Relaxed structures from a DFT study of a Si dangling bond (backed by two Si and one O) near the interface of SiO2 on Si(001) (model 3)

They can include metastable forms and reference structures, such as a clean host or a free molecule. Learned potentials proposed many of the starting structures, and made any amorphous part.

A periodic cell (H11O138Si266, net moment 1 μB), relaxed in HSE06:
415
Lattice="10.8886 10.8886 0 -10.8886 10.8886 0 0.5359 0.1607 30.0152" pbc="T T T"
O -8.069 8.17 0.182
O 2.825 8.185 0.18
O -2.555 2.697 0.273
O -2.571 13.589 0.28
Si 1.665 7.099 0.627
Si 3.943 9.309 0.646
Si -6.539 14.985 0.647
Si 4.412 15.004 0.647
Si 1.665 17.97 0.634
Si -6.941 9.277 0.664
Si 1.294 12.158 0.73
Si -1.435 3.767 0.837
Si -3.417 7.362 0.81
Si -1.739 9.1 0.77
Si -9.442 12.21 0.778
Si -3.646 12.445 0.783
Si 7.259 12.447 0.791
Si -3.384 18.292 0.782
Si -1.677 20.033 0.79
Si -1.449 14.652 0.856
Si 2.829 5.428 1.885
Si 2.834 16.293 1.878
Si -2.546 5.5 2
Si -5.297 8.182 1.979
Si 0.096 8.206 1.99
Si 5.607 8.211 1.95
Si -8.034 10.859 2.04
Si 2.833 10.909 1.992
Si -2.556 16.408 1.984
Si 0.116 19.081 2.016
Si -2.592 10.84 2.113
Si 8.318 10.857 2.131
Si -5.237 13.642 2.051
Si 5.682 13.653 2.067
Si 0.094 2.622 2.158
Si 0.057 13.495 2.191
Si 1.504 4.089 3.338
Si -6.657 6.746 3.294
Si 4.244 6.773 3.275
Si 4.234 12.269 3.338
Si 1.498 14.964 3.337
Si -3.899 4.152 3.415
Si -1.16 6.782 3.395
Si -9.415 9.532 3.402
Si -4.042 9.557 3.427
Si 1.461 9.562 3.366
Si 6.857 9.567 3.424
Si -6.65 12.256 3.355
Si -3.92 15.047 3.388
Si -1.167 17.667 3.4
Si -1.255 12.15 3.528
Si 9.667 12.171 3.519
Si 2.865 8.153 4.65
Si -5.319 5.456 4.744
Si -2.6 8.159 4.704
Si -8.023 13.619 4.706
Si 2.864 13.617 4.708
Si -5.323 16.356 4.731
Si 2.867 19.013 4.681
Si -2.599 19.052 4.705
Si -2.579 2.734 4.767
Si 0.175 5.426 4.754
Si -10.733 10.846 4.828
Si 0.146 10.842 4.828
Si -5.345 10.919 4.788
Si 5.542 10.929 4.774
Si -2.602 13.625 4.755
Si 0.173 16.309 4.753
Si -1.199 4.073 6.109
Si -3.951 6.817 6.093
Si 1.533 6.81 6.073
Si -6.704 9.508 6.081
Si -1.252 9.489 6.12
Si 4.184 9.519 6.069
Si -9.377 12.261 6.102
Si -3.964 12.278 6.118
Si 1.506 12.258 6.099
Si 6.928 12.277 6.114
Si -6.671 14.981 6.081
Si -1.209 14.955 6.099
Si 4.217 14.972 6.089
Si -3.952 17.707 6.088
Si 1.527 17.68 6.091
Si -1.249 20.384 6.117
Si -2.583 5.437 7.436
Si 0.139 8.138 7.44
Si -5.321 8.178 7.45
Si 5.565 8.183 7.44
Si -8.043 10.879 7.449
Si 2.844 10.88 7.447
Si -2.585 16.325 7.431
Si 0.136 19.027 7.441
Si 0.145 2.712 7.473
Si 2.871 5.453 7.455
Si -2.597 10.894 7.459
Si 8.292 10.894 7.458
Si -5.319 13.634 7.458
Si 0.139 13.598 7.469
Si 5.573 13.628 7.461
Si 2.87 16.329 7.467
Si 1.511 4.08 8.808
Si -1.215 6.781 8.794
Si 4.225 6.818 8.823
Si -3.973 9.546 8.812
Si 1.476 9.519 8.799
Si 6.914 9.546 8.809
Si -1.234 12.244 8.831
Si 9.656 12.246 8.83
Si -6.683 12.259 8.783
Si 4.205 12.256 8.784
Si -3.94 14.98 8.809
Si 1.505 14.959 8.812
Si 6.949 14.978 8.812
Si -1.218 17.668 8.793
Si 4.224 17.701 8.828
Si 1.476 20.407 8.8
Si -2.597 8.148 10.117
Si -2.599 19.035 10.116
Si 0.141 5.423 10.157
Si 2.841 8.181 10.174
Si -5.341 10.929 10.155
Si 0.131 10.87 10.175
Si 5.548 10.927 10.155
Si -8.013 13.612 10.166
Si -2.6 13.616 10.191
Si 2.874 13.606 10.169
Si 8.291 13.616 10.192
Si -5.289 16.341 10.171
Si 0.139 16.31 10.157
Si 5.6 16.338 10.174
Si 2.84 19.068 10.175
Si 0.13 21.759 10.174
Si -1.214 4.087 11.537
Si -3.925 6.811 11.524
Si 1.501 6.771 11.515
Si -1.263 9.492 11.485
Si 9.625 9.491 11.484
Si -6.701 9.586 11.514
Si 4.187 9.585 11.515
Si -9.37 12.237 11.505
Si 1.518 12.234 11.51
Si -4.013 12.286 11.543
Si 6.876 12.285 11.543
Si -6.641 14.974 11.526
Si -1.215 14.974 11.538
Si 4.245 14.971 11.528
Si -3.926 17.7 11.525
Si 1.5 17.657 11.515
Si 0.169 2.703 12.844
Si 0.071 8.089 12.826
Si -5.314 8.218 12.803
Si 5.574 8.217 12.804
Si -2.674 10.838 12.8
Si 8.215 10.837 12.799
Si 0.168 13.591 12.845
Si 0.07 18.977 12.825
Si 2.91 5.444 12.883
Si -2.569 5.45 12.91
Si -8.04 10.922 12.937
Si 2.849 10.919 12.94
Si -2.57 16.339 12.911
Si 2.909 16.331 12.883
Si -5.33 13.663 12.981
Si 5.558 13.661 12.982
Si 9.601 12.199 14.049
Si 1.432 9.437 14.121
Si -1.289 12.199 14.051
Si 1.432 20.327 14.118
Si 1.56 4.047 14.21
Si 4.277 6.887 14.192
Si -4.008 9.522 14.238
Si 6.88 9.522 14.237
Si 1.558 14.935 14.211
Si 4.276 17.776 14.189
Si -1.232 6.792 14.315
Si -3.925 15.048 14.331
Si 6.964 15.049 14.329
Si -1.232 17.679 14.315
Si -6.695 12.297 14.369
Si 4.194 12.295 14.37
Si -0.009 10.753 15.375
Si 10.88 10.754 15.374
Si 2.815 8.172 15.51
Si -2.51 13.56 15.506
Si 8.378 13.56 15.503
Si 2.816 19.062 15.508
Si 0.214 5.389 15.562
Si -5.128 5.763 15.641
Si 5.76 5.761 15.643
Si -2.643 8.188 15.63
Si 8.245 8.188 15.628
Si 0.213 16.276 15.563
Si 3.033 2.97 15.748
Si -5.309 10.901 15.659
Si 5.579 10.899 15.66
Si 3.032 13.857 15.748
O 1.05 0.883 16.098
O 1.052 11.771 16.097
Si -0.786 3.653 16.749
Si -0.784 14.539 16.752
Si 4.208 15.519 16.848
Si 4.208 4.63 16.853
Si 1.782 6.559 16.868
Si -6.884 9.633 16.873
Si 4.004 9.63 16.875
Si -1.5 9.756 16.882
Si 9.389 9.756 16.878
Si -3.627 12.044 16.899
Si 7.262 12.043 16.898
Si 1.784 17.449 16.866
Si 0.808 2.018 17.227
O 2.324 2.609 17.237
Si 0.81 12.903 17.229
O 2.325 13.495 17.237
Si -3.988 7.133 17.251
Si 6.902 7.132 17.25
O 3.003 5.608 17.405
O -2.549 10.911 17.408
O 8.341 10.911 17.406
O 3.004 16.496 17.402
H -7.797 10.568 17.584
H 3.092 10.565 17.588
H -1.202 4.047 18.107
O -5.882 14.9 18.128
H -1.2 14.932 18.11
O 5.009 14.899 18.12
O 1.051 7.202 18.171
O -0.908 8.991 18.205
O -4.142 12.9 18.189
O 6.748 12.899 18.189
O 1.055 18.094 18.169
O -0.907 19.879 18.2
Si -5.521 8.543 18.379
Si 5.369 8.539 18.38
O 0.283 1.251 18.549
O 0.287 12.131 18.549
O -3.346 4.459 18.898
O -1.345 6.445 18.947
Si -0.283 7.679 18.93
Si -4.586 14.297 18.866
Si 6.301 14.296 18.863
O -3.345 15.349 18.896
O -1.341 17.331 18.938
Si -0.282 18.567 18.925
Si -2.917 6.022 19.127
Si -2.913 16.91 19.124
O -4.913 9.821 19.235
O 5.974 9.823 19.229
O -6.129 7.525 19.523
O 4.771 7.522 19.531
Si 0.018 1.249 20.137
Si 0.015 12.129 20.135
O 0.155 8.133 20.418
O -5.05 14.003 20.368
O 5.827 14.003 20.362
O 0.149 19.021 20.414
O -1.57 12.061 20.509
O 9.323 12.085 20.519
O 0.669 2.604 20.692
O -3.182 6.311 20.717
Si -5.242 10.397 20.718
Si 5.641 10.405 20.708
O -10.205 10.776 20.723
O 0.691 10.775 20.728
O 4.65 11.676 20.742
O 0.648 13.491 20.692
O -3.17 17.202 20.715
O -6.222 11.676 20.758
O -7.63 13.845 21.016
O 3.239 13.841 20.995
Si -6.333 7.67 21.129
Si 4.57 7.673 21.137
Si -6.169 13.225 21.225
Si 4.701 13.225 21.21
O 7.027 10.901 21.346
O 1.598 4.957 21.428
Si 0.045 9.434 21.37
O -3.852 10.87 21.364
O 1.588 15.845 21.409
Si 0.028 20.326 21.359
O 3.051 7.253 21.486
O -5.983 9.203 21.532
O 4.914 9.209 21.532
O 3.035 18.143 21.474
Si 1.789 3.339 21.58
O -1.534 9.699 21.626
O 9.335 9.705 21.597
Si -2.297 11.123 21.624
Si 8.583 11.135 21.615
Si 1.775 14.228 21.569
O -5.37 6.697 21.974
O 5.54 6.71 21.986
Si -3.882 6.112 22.169
Si -3.863 17.003 22.171
Si 2.341 6.073 22.331
Si 2.321 16.964 22.316
O -3.932 4.558 22.637
O -3.914 15.447 22.633
O 5.191 13.407 22.742
O 0.789 9.162 22.767
O -5.667 13.405 22.755
O 0.753 20.058 22.764
O 1.54 2.805 23.079
O 3.485 5.254 23.126
O -2.145 11.818 23.064
O 8.73 11.804 23.068
O 1.534 13.704 23.073
O 3.46 16.152 23.127
O 1.357 6.706 23.436
O -3.165 6.955 23.353
O 1.321 17.593 23.405
O -3.133 17.833 23.358
Si -4.682 14.383 23.591
Si 6.178 14.378 23.583
H 1.978 3.221 23.825
H 1.969 14.127 23.817
Si 0.669 8.072 23.947
Si 0.663 18.963 23.942
O -0.863 7.75 24.25
O -0.857 18.647 24.305
O 7.183 13.434 24.416
O -3.666 13.452 24.428
Si -2.799 12.092 24.505
Si 8.066 12.085 24.502
Si 3.928 5.109 24.66
Si -2.303 7.234 24.694
O -5.551 15.224 24.667
O 5.308 15.217 24.66
Si 3.904 16.001 24.66
Si -2.297 18.105 24.716
O -3.723 10.819 24.936
O 7.161 10.801 24.947
O 1.403 19.526 25.241
O 2.751 4.204 25.318
O 4.065 6.558 25.34
O 1.354 8.642 25.275
O 2.722 15.101 25.318
O 4.051 17.444 25.35
O -2.164 5.845 25.528
O -1.573 12.323 25.531
O 9.288 12.346 25.523
O -2.158 16.712 25.545
O -2.932 8.392 25.647
O 7.937 8.363 25.664
O -5.447 8.81 25.728
O 5.428 8.815 25.775
H -8.004 10.602 25.823
Si -4.018 9.563 25.925
Si 6.871 9.55 25.944
H 2.841 10.59 25.893
O 0.725 2.727 26.125
O 0.758 13.564 26.182
Si -6.349 7.652 26.434
Si 2.138 9.428 26.447
Si -8.717 9.457 26.397
Si 4.531 7.637 26.451
Si -0.755 2.264 26.626
Si 2.009 3.576 26.606
Si 2.026 14.457 26.625
Si -0.737 13.113 26.655
O -1.551 3.635 26.98
Si -1.922 5.216 26.998
O -7.643 8.408 27.049
O -1.531 14.492 26.994
Si -1.931 16.067 27.012
O 3.222 8.367 27.062
O -7.832 13.488 27.346
O 3.128 13.527 27.346
O -3.997 10.192 27.426
O 6.926 10.18 27.444
O 5.316 15.034 27.439
O -5.632 14.997 27.452
O 1.102 20.889 27.483
O 1.616 4.792 27.581
O -5.508 6.829 27.557
O 5.367 6.794 27.564
O 1.086 9.947 27.564
O 1.605 15.67 27.594
O -0.704 6.044 27.705
O -0.732 16.902 27.743
O -0.539 1.221 27.849
O -3.285 5.397 27.837
O -5.589 12.315 27.824
O 5.371 12.333 27.776
O -3.315 16.219 27.825
O -0.547 12.06 27.878
Si 4.575 13.714 28.032
Si -6.397 13.692 28.054
Si -4.894 16.291 28.116
Si 6.023 16.338 28.117
Si 11.127 10.861 28.542
Si -4.757 11.107 28.523
Si 6.153 11.115 28.516
Si 0.576 5.533 28.564
Si 0.131 10.758 28.585
Si 0.565 16.401 28.585
O -0.966 9.735 29.209
O 1.388 6.709 29.317
O 10.089 9.859 29.281
O 5.101 10.187 29.325
O 1.373 17.586 29.33
H -3.172 7.281 29.396
O -5.769 10.157 29.354
H -3.141 18.192 29.369
O -3.679 11.814 29.489
O 7.215 11.803 29.511
O 0.01 4.451 29.609
O -6.636 14.032 29.621
O 4.407 14.019 29.613
O 0.024 15.312 29.636
O -9.669 11.453 29.675
O -5.136 16.191 29.721
O 5.773 16.243 29.722
H 2.386 13.253 29.767
O 0.957 11.231 29.886

A periodic cell (H11O138Si266, charge -1), relaxed in HSE06:
415
Lattice="10.8886 10.8886 0 -10.8886 10.8886 0 0.5359 0.1607 30.0152" pbc="T T T"
O -8.066 8.154 0.185
O 2.826 8.191 0.184
O -2.548 2.699 0.273
O -2.571 13.584 0.291
Si 1.669 7.101 0.632
Si -6.958 9.274 0.691
Si 3.954 9.306 0.654
Si 1.296 12.157 0.74
Si -6.587 14.963 0.659
Si 4.417 15.01 0.664
Si 1.656 17.974 0.655
Si -3.417 7.347 0.839
Si -1.746 9.094 0.788
Si -3.655 12.445 0.788
Si 7.284 12.44 0.804
Si -3.337 18.335 0.751
Si -1.587 20.099 0.806
Si -1.402 3.737 0.851
Si -1.455 14.654 0.867
Si -10.121 11.451 1.07
Si 2.829 5.44 1.903
Si 5.637 8.214 1.939
Si 2.835 16.296 1.895
Si -2.523 5.479 2.012
Si -5.303 8.178 1.997
Si 0.098 8.204 1.998
Si -8.064 10.878 2.016
Si 2.839 10.907 1.999
Si -5.253 13.636 2.05
Si -2.559 16.426 1.971
Si 0.135 19.105 2.047
Si 0.171 2.587 2.106
Si -2.602 10.839 2.122
Si 8.369 10.872 2.145
Si 5.698 13.651 2.074
Si 0.056 13.495 2.199
Si 1.497 4.093 3.325
Si -6.657 6.744 3.319
Si 4.26 6.783 3.267
Si -6.657 12.239 3.336
Si 4.243 12.269 3.342
Si 1.5 14.96 3.347
Si -3.885 4.146 3.433
Si -1.153 6.778 3.407
Si -9.369 9.523 3.418
Si -4.047 9.555 3.441
Si 1.466 9.561 3.371
Si 6.872 9.58 3.409
Si -3.925 15.052 3.368
Si -1.157 17.657 3.394
Si -1.189 1.331 3.508
Si -1.258 12.148 3.532
Si -2.597 8.158 4.708
Si 2.876 8.153 4.651
Si -8.021 13.62 4.688
Si -2.61 13.629 4.749
Si 2.87 13.614 4.713
Si -5.319 16.356 4.725
Si 2.875 19.002 4.721
Si -2.591 19.053 4.692
Si -2.564 2.732 4.788
Si -5.312 5.449 4.752
Si 0.187 5.424 4.761
Si -10.723 10.85 4.801
Si 0.147 10.841 4.83
Si -5.353 10.924 4.792
Si 5.554 10.926 4.773
Si 0.172 16.305 4.76
Si -1.193 4.082 6.12
Si -3.946 6.816 6.1
Si 1.54 6.812 6.076
Si -6.692 9.507 6.097
Si -1.249 9.488 6.124
Si 4.191 9.521 6.069
Si -9.373 12.258 6.089
Si -3.964 12.276 6.117
Si 1.509 12.255 6.102
Si 6.934 12.276 6.119
Si -1.21 14.95 6.099
Si -6.67 14.977 6.069
Si 4.222 14.969 6.096
Si -3.945 17.71 6.079
Si 1.529 17.666 6.107
Si -1.238 20.389 6.101
Si -2.576 5.441 7.445
Si 0.147 8.141 7.443
Si 5.571 8.18 7.437
Si -8.042 10.882 7.448
Si 2.848 10.878 7.449
Si -2.583 16.326 7.428
Si 0.137 19.03 7.438
Si 0.154 2.708 7.469
Si 2.878 5.45 7.451
Si -5.311 8.179 7.459
Si -2.592 10.896 7.46
Si 8.3 10.888 7.454
Si -5.318 13.636 7.455
Si 0.14 13.594 7.471
Si 5.577 13.623 7.466
Si 2.872 16.32 7.478
Si 1.516 4.077 8.805
Si -1.209 6.786 8.799
Si 4.23 6.816 8.82
Si -3.964 9.548 8.817
Si 1.48 9.521 8.803
Si 6.92 9.543 8.806
Si -1.229 12.241 8.836
Si 9.661 12.244 8.826
Si -6.681 12.26 8.781
Si 4.207 12.255 8.788
Si -3.938 14.98 8.807
Si 1.507 14.951 8.819
Si 6.953 14.978 8.814
Si -1.216 17.67 8.79
Si 4.228 17.7 8.831
Si 1.478 20.407 8.798
Si -2.589 8.151 10.123
Si -2.597 19.033 10.117
Si 0.147 5.421 10.156
Si 2.845 8.178 10.173
Si -5.337 10.931 10.154
Si 0.135 10.87 10.181
Si 5.552 10.923 10.155
Si -8.009 13.612 10.166
Si -2.597 13.617 10.189
Si 2.875 13.601 10.175
Si 8.295 13.613 10.191
Si -5.285 16.34 10.17
Si 0.14 16.31 10.155
Si 5.604 16.336 10.177
Si 2.843 19.068 10.174
Si 0.133 21.758 10.173
Si -1.21 4.086 11.535
Si -3.921 6.812 11.525
Si 1.505 6.769 11.515
Si -1.258 9.493 11.492
Si 9.627 9.49 11.483
Si -6.698 9.587 11.512
Si 4.19 9.582 11.515
Si -9.368 12.237 11.504
Si 1.52 12.232 11.517
Si -4.009 12.286 11.543
Si 6.879 12.283 11.541
Si -6.638 14.973 11.527
Si -1.214 14.975 11.537
Si 4.247 14.97 11.529
Si -3.924 17.698 11.526
Si 1.502 17.657 11.514
Si 0.172 2.703 12.843
Si 0.074 8.086 12.827
Si -5.311 8.219 12.802
Si 5.575 8.215 12.805
Si -2.672 10.839 12.802
Si 8.216 10.835 12.798
Si 0.169 13.591 12.847
Si 0.072 18.976 12.825
Si -2.566 5.449 12.909
Si 2.913 5.442 12.883
Si -8.038 10.922 12.936
Si 2.852 10.916 12.943
Si -2.568 16.337 12.912
Si 2.91 16.331 12.884
Si -5.327 13.662 12.982
Si 5.56 13.658 12.982
Si 9.602 12.199 14.046
Si 1.433 9.434 14.122
Si -1.287 12.199 14.054
Si 1.434 20.327 14.117
Si 1.561 4.046 14.21
Si 4.277 6.885 14.194
Si -4.006 9.522 14.239
Si 6.88 9.521 14.237
Si 1.559 14.934 14.212
Si 4.278 17.778 14.188
Si -1.23 6.79 14.316
Si -3.923 15.047 14.332
Si 6.965 15.048 14.327
Si -1.23 17.678 14.314
Si -6.694 12.298 14.369
Si 4.195 12.293 14.372
Si -0.007 10.751 15.375
Si 10.882 10.754 15.37
Si 2.813 8.168 15.511
Si -2.509 13.56 15.509
Si 8.378 13.558 15.501
Si 2.817 19.063 15.508
Si 0.215 5.388 15.562
Si -5.128 5.763 15.638
Si 5.76 5.758 15.645
Si -2.642 8.187 15.631
Si 8.245 8.186 15.626
Si 0.214 16.276 15.564
Si 3.034 2.97 15.748
Si -5.308 10.902 15.659
Si 5.579 10.896 15.662
Si 3.032 13.854 15.749
O 1.051 0.881 16.1
O 1.055 11.769 16.098
Si -0.788 3.653 16.747
Si -0.782 14.539 16.755
Si 4.209 15.518 16.844
Si 4.208 4.629 16.855
Si 1.781 6.556 16.872
Si -6.884 9.634 16.872
Si 4.003 9.623 16.873
Si -1.499 9.755 16.883
Si 9.389 9.755 16.872
Si -3.625 12.043 16.901
Si 7.264 12.041 16.895
Si 1.785 17.448 16.865
Si 0.808 2.02 17.224
O 2.324 2.609 17.237
Si 6.904 7.129 17.249
Si 0.811 12.901 17.228
O 2.326 13.493 17.241
Si -3.99 7.133 17.252
O 3.003 5.606 17.41
O -2.548 10.909 17.41
O 8.343 10.91 17.406
O 3.005 16.496 17.402
H -7.797 10.568 17.586
H 3.096 10.557 17.595
H -1.202 4.046 18.106
O -5.882 14.897 18.131
H -1.194 14.929 18.115
O 5.011 14.9 18.116
O 1.049 7.197 18.176
O -0.908 8.99 18.208
O -4.141 12.897 18.192
O 6.752 12.899 18.186
O 1.056 18.09 18.17
O -0.906 19.876 18.193
Si -5.523 8.544 18.378
Si 5.368 8.529 18.374
O 0.282 1.257 18.547
O 0.283 12.123 18.545
O -3.345 4.46 18.901
Si -0.285 7.678 18.934
Si -4.586 14.296 18.867
Si 6.303 14.296 18.859
O -3.345 15.347 18.897
O -1.343 17.329 18.936
Si -0.284 18.564 18.919
O -1.349 6.447 18.956
Si -2.922 6.024 19.131
Si -2.914 16.909 19.127
O -4.915 9.821 19.237
O 5.965 9.821 19.215
O -6.136 7.527 19.521
O 4.781 7.515 19.534
Si 0.013 1.257 20.134
Si 0.006 12.123 20.131
O 0.153 8.133 20.422
O -5.047 14.004 20.371
O 5.824 14 20.356
O 0.141 19.022 20.408
O -1.579 12.052 20.505
O 9.316 12.1 20.507
O 0.671 2.606 20.692
O -3.194 6.314 20.72
Si -5.246 10.396 20.72
Si 5.626 10.412 20.688
O -10.219 10.779 20.718
O 0.687 10.775 20.73
O 4.63 11.678 20.718
O 0.631 13.489 20.685
O -3.168 17.198 20.719
O -6.22 11.679 20.76
O -7.629 13.846 21.013
O 3.225 13.841 20.957
Si -6.346 7.672 21.125
Si 4.575 7.677 21.138
Si -6.167 13.228 21.228
Si 4.684 13.226 21.189
O 7.009 10.92 21.317
Si 0.005 20.33 21.346
O 1.6 4.958 21.429
Si 0.044 9.433 21.375
O -3.855 10.861 21.371
O 1.588 15.844 21.369
O 3.058 7.25 21.482
O -5.994 9.204 21.531
O 4.903 9.22 21.52
Si 1.768 14.23 21.546
O 3.019 18.152 21.465
Si 1.792 3.34 21.581
O -1.534 9.698 21.636
O 9.309 9.71 21.561
Si -2.301 11.121 21.629
Si 8.565 11.144 21.592
O -5.388 6.696 21.971
O 5.553 6.734 22.001
Si -3.898 6.115 22.172
Si -3.855 17.012 22.182
Si 2.347 6.074 22.331
Si 2.296 16.966 22.291
O -3.954 4.558 22.633
O -3.925 15.457 22.643
O 5.152 13.417 22.725
O 0.791 9.163 22.77
O -5.667 13.409 22.757
O 0.714 20.067 22.758
O 8.7 11.802 23.047
O 1.548 2.805 23.078
O 3.493 5.255 23.123
O -2.149 11.825 23.064
O 1.539 13.715 23.054
O 3.425 16.17 23.129
O 1.25 17.579 23.343
O 1.363 6.709 23.434
O -3.186 6.96 23.356
O -3.106 17.834 23.361
Si -4.689 14.388 23.601
Si 6.144 14.38 23.572
H 1.966 3.234 23.83
H 1.967 14.144 23.8
Si 0.663 8.069 23.948
Si 0.652 18.958 23.924
O -0.873 7.741 24.225
O 7.138 13.421 24.396
O -3.665 13.46 24.43
O -0.854 18.669 24.359
Si -2.801 12.097 24.508
Si 8.039 12.084 24.483
O 5.278 15.22 24.648
Si 3.918 5.109 24.664
Si -2.314 7.243 24.692
O -5.562 15.22 24.679
Si 3.879 16.012 24.66
Si -2.296 18.107 24.739
O -3.731 10.828 24.932
O 7.151 10.793 24.943
O 1.485 19.486 25.174
O 2.728 4.215 25.308
O 4.06 6.561 25.335
O 1.334 8.633 25.284
O 2.698 15.111 25.317
O 4.042 17.45 25.353
O -2.178 5.859 25.529
O -1.573 12.324 25.531
O 9.271 12.385 25.469
O -2.925 8.413 25.64
O -2.164 16.712 25.562
O 7.917 8.36 25.675
O -5.442 8.804 25.721
O 5.415 8.814 25.798
H -7.975 10.597 25.772
Si -4.023 9.574 25.927
H 2.831 10.573 25.899
Si 6.858 9.553 25.956
O 0.697 2.755 26.104
O 0.754 13.56 26.196
Si -8.702 9.459 26.346
Si -6.353 7.658 26.439
Si 4.521 7.626 26.464
Si 2.124 9.415 26.457
Si -0.783 2.281 26.595
Si 1.989 3.582 26.601
Si 2.016 14.467 26.634
Si -0.742 13.109 26.665
O -1.58 3.648 26.966
Si -1.928 5.231 27.001
O -7.64 8.428 27.047
O -1.539 14.486 27
Si -1.949 16.059 27.031
O 3.205 8.351 27.068
O -7.857 13.478 27.316
O 3.13 13.546 27.349
O -4.013 10.208 27.422
O 6.922 10.194 27.447
O 5.323 15.043 27.445
O 1.051 20.89 27.352
O -5.668 14.964 27.482
O 1.613 4.801 27.578
O -5.516 6.834 27.561
O 5.346 6.767 27.569
O 1.073 9.939 27.571
O 1.588 15.682 27.593
O -0.7 6.052 27.694
O -3.287 5.421 27.843
O 10.29 12.095 27.784
O 5.369 12.344 27.787
O -3.344 16.19 27.826
O -0.756 16.895 27.77
O -0.557 12.049 27.882
O -5.636 12.299 27.876
Si 4.576 13.727 28.043
Si -6.459 13.671 28.09
Si -4.923 16.26 28.131
Si 6.022 16.349 28.129
Si 11.172 10.902 28.457
Si -4.772 11.099 28.546
Si 6.153 11.125 28.529
Si 0.574 5.539 28.567
Si 0.124 10.752 28.598
Si 0.553 16.4 28.603
O -0.971 9.73 29.225
O 1.39 6.713 29.319
O 10.194 9.904 29.291
O 5.096 10.193 29.327
H -3.17 7.279 29.421
O -5.746 10.119 29.378
O -9.512 11.614 29.409
O 1.36 17.58 29.351
H -3.159 18.177 29.363
O -3.677 11.814 29.488
O 7.217 11.805 29.523
O -0.005 4.463 29.604
O -6.741 14.025 29.648
O 4.403 14.033 29.621
O 0.026 15.293 29.641
O -5.168 16.159 29.731
O 5.771 16.251 29.732
H 2.387 13.252 29.777
O 0.959 11.234 29.888
